Relaxed structures: P4/mmm K2PtCl4(201) on F-43m InP(110)

1 cell of K2PtCl4(201) on 3 of InP(110), with [010] along [1-1-2]; the film is strained by +3.4% and −4.6% in the plane and +0.9% along its normal. The learned potential PET-MAD placed the film on the substrate, for up to three pairs of terminations. DFT then relaxed up to 6 Å on each side of the interface, with the rest of the substrate held and the rest of the film rigid, and the same atoms of each slab alone.

The interface (28 Cl, 33 In, 14 K, 33 P and 7 Pt atoms), relaxed in r2SCAN+rVV10:
115
Lattice="4.162 5.886 0 -8.3241 5.886 0 0 0 56" pbc="T T F"
P -2.083 4.235 6.94
P 2.079 4.235 6.94
P -2.083 10.121 6.94
In -4.165 5.468 7.601
In -0.003 5.468 7.601
In -4.165 11.354 7.601
In -2.078 2.93 9.16
In -6.24 8.816 9.16
In -2.078 8.816 9.16
P 0.002 1.466 9.26
P -4.16 7.352 9.26
P 0.002 7.352 9.26
P -2.08 4.383 11.294
P 2.082 4.383 11.294
P -2.08 10.269 11.294
In -4.16 5.865 11.354
In 0.002 5.865 11.354
In -4.16 11.752 11.354
P 0 1.472 13.4
In -2.081 2.943 13.4
In 2.081 2.943 13.4
P -4.162 7.357 13.4
P 0 7.357 13.4
In -2.081 8.829 13.4
In 0 0 15.481
P -6.243 4.414 15.481
P -2.081 4.415 15.481
P 2.081 4.415 15.481
In -4.162 5.886 15.481
In 0 5.886 15.481
P 0 1.472 17.562
In -2.081 2.943 17.562
In 2.081 2.943 17.562
P -4.162 7.357 17.562
P 0 7.357 17.562
In -2.081 8.829 17.562
In 0 0 19.643
P -6.243 4.414 19.643
P -2.081 4.415 19.643
P 2.081 4.415 19.643
In -4.162 5.886 19.643
In 0 5.886 19.643
P 0 1.472 21.724
In -2.081 2.943 21.724
In 2.081 2.943 21.724
P -4.162 7.357 21.724
P 0 7.357 21.724
In -2.081 8.829 21.724
In -4.143 11.73 23.747
P -2.109 4.424 23.787
P 2.084 4.39 23.849
In -4.181 5.916 23.829
In -0.011 5.874 23.792
P -2.07 10.265 23.842
P 0.013 1.553 25.746
In -2.102 2.947 25.868
P -0.028 7.356 25.865
In 2.102 2.992 26.029
P -4.16 7.346 25.985
In -2.096 8.852 26.005
In -4.219 11.536 27.455
In -4.065 5.433 27.692
In -0.118 5.621 27.712
P -2.032 4.044 28.116
P -2.166 10.289 28.148
P 2.065 4.384 28.207
Cl -0.866 7.513 29.548
K -4.135 8.826 30.286
Cl -3.674 5.888 30.474
Pt -1.637 6.475 31.445
Cl 0.125 7.396 32.614
K -5.067 4.5 32.876
Cl -5.933 7.721 32.889
Cl -4.106 10.509 32.897
K 1.039 4.579 32.986
Cl -2.116 5.076 33.222
Pt -4.237 8.59 34.208
Cl -4.379 6.715 35.547
Cl -2.491 9.402 35.497
K -7.487 6.527 35.554
Cl 1.877 6.332 35.674
K -1.205 6.581 35.675
Cl -0.07 3.653 35.752
Pt 1.747 4.413 36.963
Cl 1.619 2.469 38.216
Cl 3.567 5.167 38.192
K -1.535 2.316 38.296
K -3.612 8.196 38.301
Cl -2.472 5.346 38.409
Cl -0.519 8.041 38.372
Pt -0.643 6.103 39.631
Cl -0.771 4.159 40.883
Cl 1.177 6.856 40.859
K -3.924 4.006 40.963
K 2.322 4 40.968
Cl -2.909 9.731 41.039
Cl -4.862 7.036 41.076
Pt -3.033 7.793 42.298
Cl -3.15 5.823 43.521
Cl -1.207 8.551 43.51
K -0.039 5.669 43.626
K -6.324 5.692 43.67
Cl 1.127 2.809 43.803
Cl 3.043 5.503 43.793
Pt -5.395 9.449 45.063
K -2.537 7.439 46.088
Cl -5.536 7.49 46.315
Cl -3.599 10.241 46.314
K -0.341 1.463 46.431
Cl -1.388 4.567 46.391
Cl 0.549 7.298 46.396
Pt 0.372 5.371 47.699
K -2.8 3.208 48.783
Cl 0.202 3.481 49.003
Cl 2.088 6.157 49.015

The strained slab of P4/mmm K2PtCl4(201) alone (28 Cl, 14 K and 7 Pt atoms), relaxed in r2SCAN+rVV10:
49
Lattice="4.162 5.886 0 -8.3241 5.886 0 0 0 32" pbc="T T F"
Cl -3.444 5.997 6.636
Cl -1.539 8.728 6.642
K -4.477 8.74 6.757
Pt -1.786 6.866 7.994
K -5.015 4.737 9.076
Cl -6.114 7.872 9.241
Cl -4.175 10.604 9.228
Cl -1.962 4.978 9.328
Cl -0.07 7.667 9.33
K 1.062 4.86 9.509
Pt -4.336 8.671 10.516
Cl -4.467 6.763 11.81
Cl -2.575 9.435 11.8
K -7.566 6.548 11.926
K -1.358 6.564 11.972
Cl -0.148 3.679 12.118
Cl 1.782 6.396 12.107
Pt 1.668 4.438 13.331
Cl 1.54 2.494 14.583
Cl 3.489 5.192 14.559
K -1.613 2.341 14.664
Cl -0.598 8.066 14.739
K -3.69 8.222 14.668
Cl -2.55 5.371 14.776
Pt -0.722 6.128 15.998
Cl 1.099 6.882 17.227
K -4.003 4.032 17.331
K 2.244 4.025 17.335
Cl -0.85 4.184 17.25
Cl -4.94 7.061 17.443
Cl -2.988 9.756 17.406
Pt -3.112 7.818 18.665
Cl -3.228 5.849 19.889
Cl -1.285 8.576 19.877
K -6.402 5.717 20.037
K -0.118 5.694 19.993
Cl 1.048 2.834 20.17
Cl 2.964 5.528 20.16
Pt -5.474 9.475 21.43
K -2.615 7.464 22.455
Cl -5.615 7.515 22.682
Cl -3.677 10.266 22.682
K -0.419 1.488 22.798
Cl -1.467 4.593 22.759
Cl 0.471 7.323 22.763
Pt 0.294 5.396 24.067
K -2.878 3.233 25.151
Cl 0.124 3.506 25.37
Cl 2.009 6.183 25.383
